Relaxed structures from a DFT study of C on Ga's site at the intrinsic stacking fault on (111) in GaP (F-43m)

They can include metastable forms, forms that only their symmetry keeps from distorting, and reference structures, such as a clean host or a free molecule. Many lattices were held, and may come from another functional. Learned potentials proposed many of the starting structures, and made any amorphous part.

A periodic cell with the fault and a point defect at one site (1 C, 95 Ga and 96 P atoms, charge +1), relaxed in r2SCAN:
192
Lattice="11.5961 -6.695 0 0 13.3901 0 0 0 25.2799" pbc="T T T"
P 0.035 0.02 2.27
P 3.832 0.02 2.271
P 7.729 0.004 2.345
P 11.594 -0.004 2.345
P 1.933 3.308 2.27
P 9.669 3.348 2.345
P 3.868 6.691 2.345
P 7.734 6.699 2.345
P 5.794 10.043 2.345
P 9.663 -3.347 2.35
P 5.8 3.348 2.351
P 1.933 10.042 2.351
Ga 7.729 -4.459 3.141
Ga 1.933 -1.109 3.12
Ga 5.776 -1.102 3.097
Ga 9.66 -1.115 3.141
Ga 0.006 2.229 3.119
Ga 3.861 2.229 3.119
Ga 7.734 2.235 3.141
Ga 1.933 5.552 3.096
Ga 5.803 5.58 3.141
Ga 9.687 5.593 3.098
Ga 0.003 8.923 3.141
Ga 3.864 8.923 3.141
P 7.729 -4.461 5.504
P 1.934 -1.111 5.487
P 5.785 -1.107 5.473
P 9.662 -1.114 5.503
P 0.005 2.23 5.487
P 3.863 2.23 5.487
P 7.733 2.234 5.504
P 1.934 5.563 5.472
P 5.801 5.58 5.504
P 9.679 5.588 5.473
P 0.001 8.925 5.504
P 3.866 8.925 5.504
Ga 9.667 -5.577 6.285
Ga 3.864 -2.229 6.285
Ga 7.721 -2.224 6.279
Ga 1.934 1.117 6.289
Ga 5.796 1.117 6.285
Ga 9.664 1.117 6.298
Ga 0.002 4.461 6.284
Ga 3.865 4.461 6.285
Ga 7.743 4.471 6.28
Ga 1.934 7.798 6.279
Ga 5.799 7.811 6.298
Ga 0.004 11.161 6.285
P 7.726 -2.228 8.65
P 1.933 7.805 8.65
P 9.665 -5.579 8.653
P 3.866 -2.231 8.654
P 1.933 1.116 8.656
P 5.798 1.116 8.654
P 9.664 1.116 8.665
P 0.001 4.464 8.653
P 3.865 4.463 8.654
P 7.737 4.467 8.65
P 5.799 7.811 8.665
P 0.001 11.16 8.654
Ga 9.662 -3.346 9.444
Ga 5.801 3.349 9.445
Ga 1.933 10.04 9.444
Ga 5.799 -3.345 9.456
Ga 0.001 0.001 9.452
Ga 3.866 0 9.452
Ga 7.73 -0.001 9.455
Ga 1.933 3.348 9.451
Ga 9.664 3.35 9.455
Ga 0.003 6.694 9.456
Ga 3.864 6.694 9.455
Ga 7.734 6.694 9.455
P 5.802 -3.345 11.839
P 9.665 -3.348 11.828
P 3.867 -0.001 11.834
P 7.731 -0.005 11.839
P 1.933 3.349 11.833
P 5.797 3.347 11.829
P 9.66 3.35 11.839
P 0.004 6.697 11.839
P 3.861 6.697 11.839
P 7.731 6.69 11.839
P 1.933 10.044 11.828
P -0.001 13.389 11.834
Ga 9.663 -5.578 12.629
Ga 7.739 -2.237 12.641
Ga 11.594 -2.232 12.629
Ga 1.933 1.116 12.621
Ga 5.799 1.117 12.629
Ga 9.663 1.116 12.627
Ga 3.867 4.463 12.629
Ga 7.723 4.459 12.642
Ga 1.933 7.82 12.641
Ga 5.798 7.81 12.627
Ga 0.001 11.157 12.629
Ga 3.864 11.157 12.629
P 3.87 -2.233 15.015
P 7.752 -2.244 15.032
P 1.933 1.116 15.004
P 5.802 1.112 15.015
P 9.664 1.116 15.008
P 0.001 4.468 15.014
P 3.865 4.468 15.015
P 7.709 4.451 15.032
P 11.592 4.462 15.015
P 1.933 7.835 15.032
P 5.798 7.811 15.008
P 9.66 7.807 15.014
Ga 5.808 -3.35 15.801
Ga 9.691 -3.363 15.835
Ga 0 0 15.785
Ga 3.866 0 15.785
Ga 7.738 -0.006 15.801
Ga 1.933 3.348 15.784
Ga 5.771 3.332 15.836
Ga 9.655 3.345 15.801
Ga 0.003 6.704 15.8
Ga 3.864 6.704 15.801
Ga 7.725 6.688 15.801
Ga 1.933 10.074 15.836
P 5.812 -3.354 18.172
P 9.713 -3.377 18.231
P 3.874 -0.005 18.16
P 7.743 -0.01 18.172
P 5.748 3.318 18.232
P 9.649 3.341 18.172
P 1.933 3.358 18.159
P 0.002 6.71 18.172
P 3.863 6.71 18.172
P 7.718 6.685 18.172
P 11.587 6.689 18.16
P 1.932 10.1 18.232
Ga 5.809 -1.123 18.947
Ga 1.933 5.592 18.947
Ga 9.652 5.572 18.947
Ga 9.68 -1.125 18.962
Ga 1.933 -1.027 19.004
Ga 0.078 2.186 19.003
Ga 3.788 2.187 19.005
Ga 7.715 2.221 18.963
Ga 5.781 5.571 18.963
Ga -0.001 8.945 18.962
Ga 3.866 8.945 18.963
Ga 7.747 8.916 18.962
P 7.796 -4.487 21.328
P 9.716 -1.16 21.328
P 5.819 -1.129 21.315
P 7.667 2.207 21.328
P 5.745 5.536 21.328
P 1.933 5.604 21.315
P 9.642 5.566 21.315
P 0.012 8.994 21.328
P 3.855 8.994 21.328
P 1.932 -0.763 21.444
P 0.306 2.054 21.443
P 3.559 2.055 21.445
Ga 9.75 -5.62 22.132
Ga 7.759 -2.247 22.113
Ga 3.857 -2.137 22.133
C 1.933 1.115 22.109
Ga 5.712 1.075 22.133
Ga 9.664 1.116 22.113
Ga 0.078 4.408 22.132
Ga 3.788 4.409 22.133
Ga 7.703 4.447 22.114
Ga 1.934 7.842 22.113
Ga 5.799 7.811 22.113
Ga 0.008 11.252 22.133
P 1.934 1.115 24.095
P 9.658 -5.577 24.478
P 7.735 -2.234 24.473
P 11.591 -2.227 24.477
P 5.806 1.119 24.478
P 9.664 1.116 24.471
P 3.872 4.468 24.478
P 7.728 4.461 24.474
P 1.933 7.815 24.474
P 5.799 7.811 24.471
P -0.001 11.151 24.478
P 3.867 11.151 24.478
Ga 0.019 0.011 25.162
Ga 3.848 0.01 25.162
Ga 1.933 3.326 25.161
Ga 5.808 -3.352 25.267
Ga 9.662 -3.346 25.272
Ga 7.739 -0.006 25.267
Ga 5.801 3.349 25.273
Ga 9.656 3.344 25.267
Ga 0.001 6.705 25.266
Ga 3.865 6.705 25.267
Ga 7.724 6.69 25.267
Ga 1.933 10.04 25.273

A periodic cell with the fault and a point defect at one site (1 C, 95 Ga and 96 P atoms, charge +1), relaxed in r2SCAN:
192
Lattice="11.5961 -6.695 0 0 13.3901 0 0 0 25.2799" pbc="T T T"
Ga 9.741 -3.401 0.009
Ga 3.779 -0.04 0.008
Ga 1.855 3.295 0.009
Ga 9.671 3.443 0.009
Ga 7.817 6.655 0.009
Ga 1.925 10.137 0.009
P -0.001 0.001 1.972
P 5.801 -3.348 2.35
P 7.73 0.001 2.348
P 5.794 3.347 2.35
P 0 6.7 2.35
P 3.865 6.696 2.348
P 9.658 -3.342 2.354
P 3.872 0.004 2.354
P 9.662 3.342 2.354
P 1.938 3.353 2.354
P 7.724 6.699 2.354
P 1.934 10.037 2.354
Ga 1.914 -1.104 3.039
Ga 0 2.212 3.039
Ga 9.681 5.591 3.039
Ga 7.729 -4.46 3.148
Ga 5.805 -1.12 3.143
Ga 9.664 -1.105 3.143
Ga 3.867 2.235 3.148
Ga 7.722 2.229 3.143
Ga 1.932 5.59 3.143
Ga 5.79 5.575 3.143
Ga 0 8.925 3.148
Ga 3.874 8.924 3.143
P 1.898 -1.095 5.427
P 0 2.194 5.428
P 9.697 5.6 5.427
P 7.73 -4.462 5.506
P 5.795 -1.111 5.501
P 9.661 -1.118 5.502
P 3.866 2.233 5.506
P 7.735 2.233 5.501
P 1.934 5.577 5.502
P 5.8 5.584 5.501
P 0 8.928 5.506
P 3.861 8.928 5.501
Ga 9.668 -5.581 6.276
Ga 3.842 -2.217 6.254
Ga 7.727 -2.23 6.297
Ga 1.928 1.114 6.276
Ga 5.8 1.12 6.297
Ga 9.665 1.114 6.296
Ga 0 4.439 6.254
Ga 3.869 4.465 6.297
Ga 7.754 4.478 6.254
Ga 1.931 7.809 6.297
Ga 5.796 7.815 6.297
Ga 0 11.166 6.276
P 9.667 -5.58 8.643
P 3.851 -2.222 8.629
P 1.928 1.115 8.643
P 0 4.449 8.629
P 7.744 4.473 8.629
P 0 11.164 8.643
P 7.729 -2.23 8.658
P 5.799 1.119 8.658
P 9.664 1.115 8.658
P 3.867 4.465 8.658
P 1.932 7.811 8.658
P 5.797 7.813 8.658
Ga 5.787 -3.34 9.44
Ga 9.665 -3.35 9.446
Ga 3.862 0.002 9.446
Ga 1.932 3.345 9.446
Ga 5.809 3.355 9.44
Ga 9.666 3.351 9.446
Ga 0 6.684 9.44
Ga 7.734 6.697 9.446
Ga 1.93 10.047 9.446
Ga 0 0.001 9.451
Ga 7.731 0.001 9.454
Ga 3.865 6.696 9.454
P 5.793 -3.344 11.822
P 9.665 -3.347 11.827
P 0 0.001 11.829
P 3.864 -0.001 11.827
P 7.731 0.001 11.831
P 1.931 3.348 11.827
P 9.663 3.35 11.827
P 5.803 3.351 11.822
P 0 6.69 11.822
P 3.865 6.696 11.831
P 7.732 6.694 11.827
P 1.933 10.045 11.827
Ga 9.662 -5.578 12.625
Ga 3.865 -2.231 12.632
Ga 7.729 -2.233 12.622
Ga 1.933 1.117 12.625
Ga 5.797 1.119 12.622
Ga 9.666 1.116 12.622
Ga 0 4.464 12.632
Ga 3.867 4.462 12.622
Ga 7.73 4.464 12.632
Ga 1.93 7.811 12.622
Ga 5.799 7.814 12.622
Ga 0 11.158 12.625
P 9.662 -5.578 15.006
P 3.871 -2.234 15.017
P 7.731 -2.232 15.004
P 1.934 1.117 15.006
P 5.797 1.117 15.004
P 9.664 1.117 15.004
P 0 4.47 15.017
P 3.865 4.463 15.004
P 7.726 4.461 15.017
P 1.932 7.812 15.004
P 5.799 7.812 15.004
P 0 11.157 15.006
Ga 5.808 -3.352 15.809
Ga 9.662 -3.346 15.798
Ga 0 0 15.79
Ga 3.867 0.001 15.798
Ga 7.731 0 15.792
Ga 1.934 3.349 15.798
Ga 5.789 3.343 15.809
Ga 9.664 3.346 15.798
Ga 0 6.706 15.809
Ga 3.866 6.695 15.792
Ga 7.73 6.696 15.798
Ga 1.933 10.041 15.798
P 5.819 -3.36 18.188
P 9.664 -3.343 18.173
P 0 0 18.161
P 3.869 -0.003 18.173
P 7.731 0 18.163
P 5.777 3.335 18.188
P 9.659 3.346 18.173
P 1.932 3.352 18.173
P 0 6.719 18.188
P 3.865 6.695 18.163
P 7.727 6.692 18.173
P 1.937 10.041 18.172
Ga 1.934 -1.116 18.939
Ga 0 2.233 18.94
Ga 9.663 5.579 18.94
Ga 7.757 -4.479 18.992
Ga 5.805 -1.122 18.955
Ga 9.665 -1.107 18.955
Ga 3.839 2.216 18.992
Ga 7.722 2.229 18.955
Ga 1.931 5.588 18.955
Ga 5.791 5.573 18.955
Ga 3.874 8.924 18.955
Ga 0 8.957 18.991
P 1.942 -1.121 21.316
P 5.811 -1.125 21.328
P 9.665 -1.1 21.327
P 0 2.242 21.316
P 7.716 2.226 21.328
P 1.931 5.595 21.327
P 5.785 5.57 21.328
P 9.654 5.574 21.316
P 3.88 8.921 21.328
P 7.781 -4.492 21.389
P 3.816 2.203 21.389
P 0 8.984 21.388
Ga 3.877 -2.238 22.102
Ga 7.748 -2.239 22.119
Ga 5.783 1.106 22.119
Ga 9.662 1.134 22.119
Ga 0 4.477 22.102
Ga 3.849 4.456 22.119
Ga 7.719 4.457 22.102
Ga 1.934 7.829 22.119
Ga 5.814 7.801 22.119
Ga 9.741 -5.624 22.161
Ga 1.855 1.071 22.16
Ga 0 11.248 22.16
P 7.783 -2.274 24.485
P 3.887 -2.244 24.47
P 5.734 1.092 24.485
P 9.674 1.184 24.485
P 3.812 4.421 24.485
P 0 4.489 24.47
P 7.709 4.451 24.471
P 5.862 7.788 24.485
P 1.922 7.879 24.485
P 9.97 -5.755 24.601
P 1.627 0.94 24.601
P 0 11.511 24.6
Ga 5.826 -3.362 25.269
C 0.001 0 25.265
Ga 7.731 0.001 25.27
Ga 5.77 3.332 25.269
Ga 0 6.728 25.269
Ga 3.866 6.696 25.27
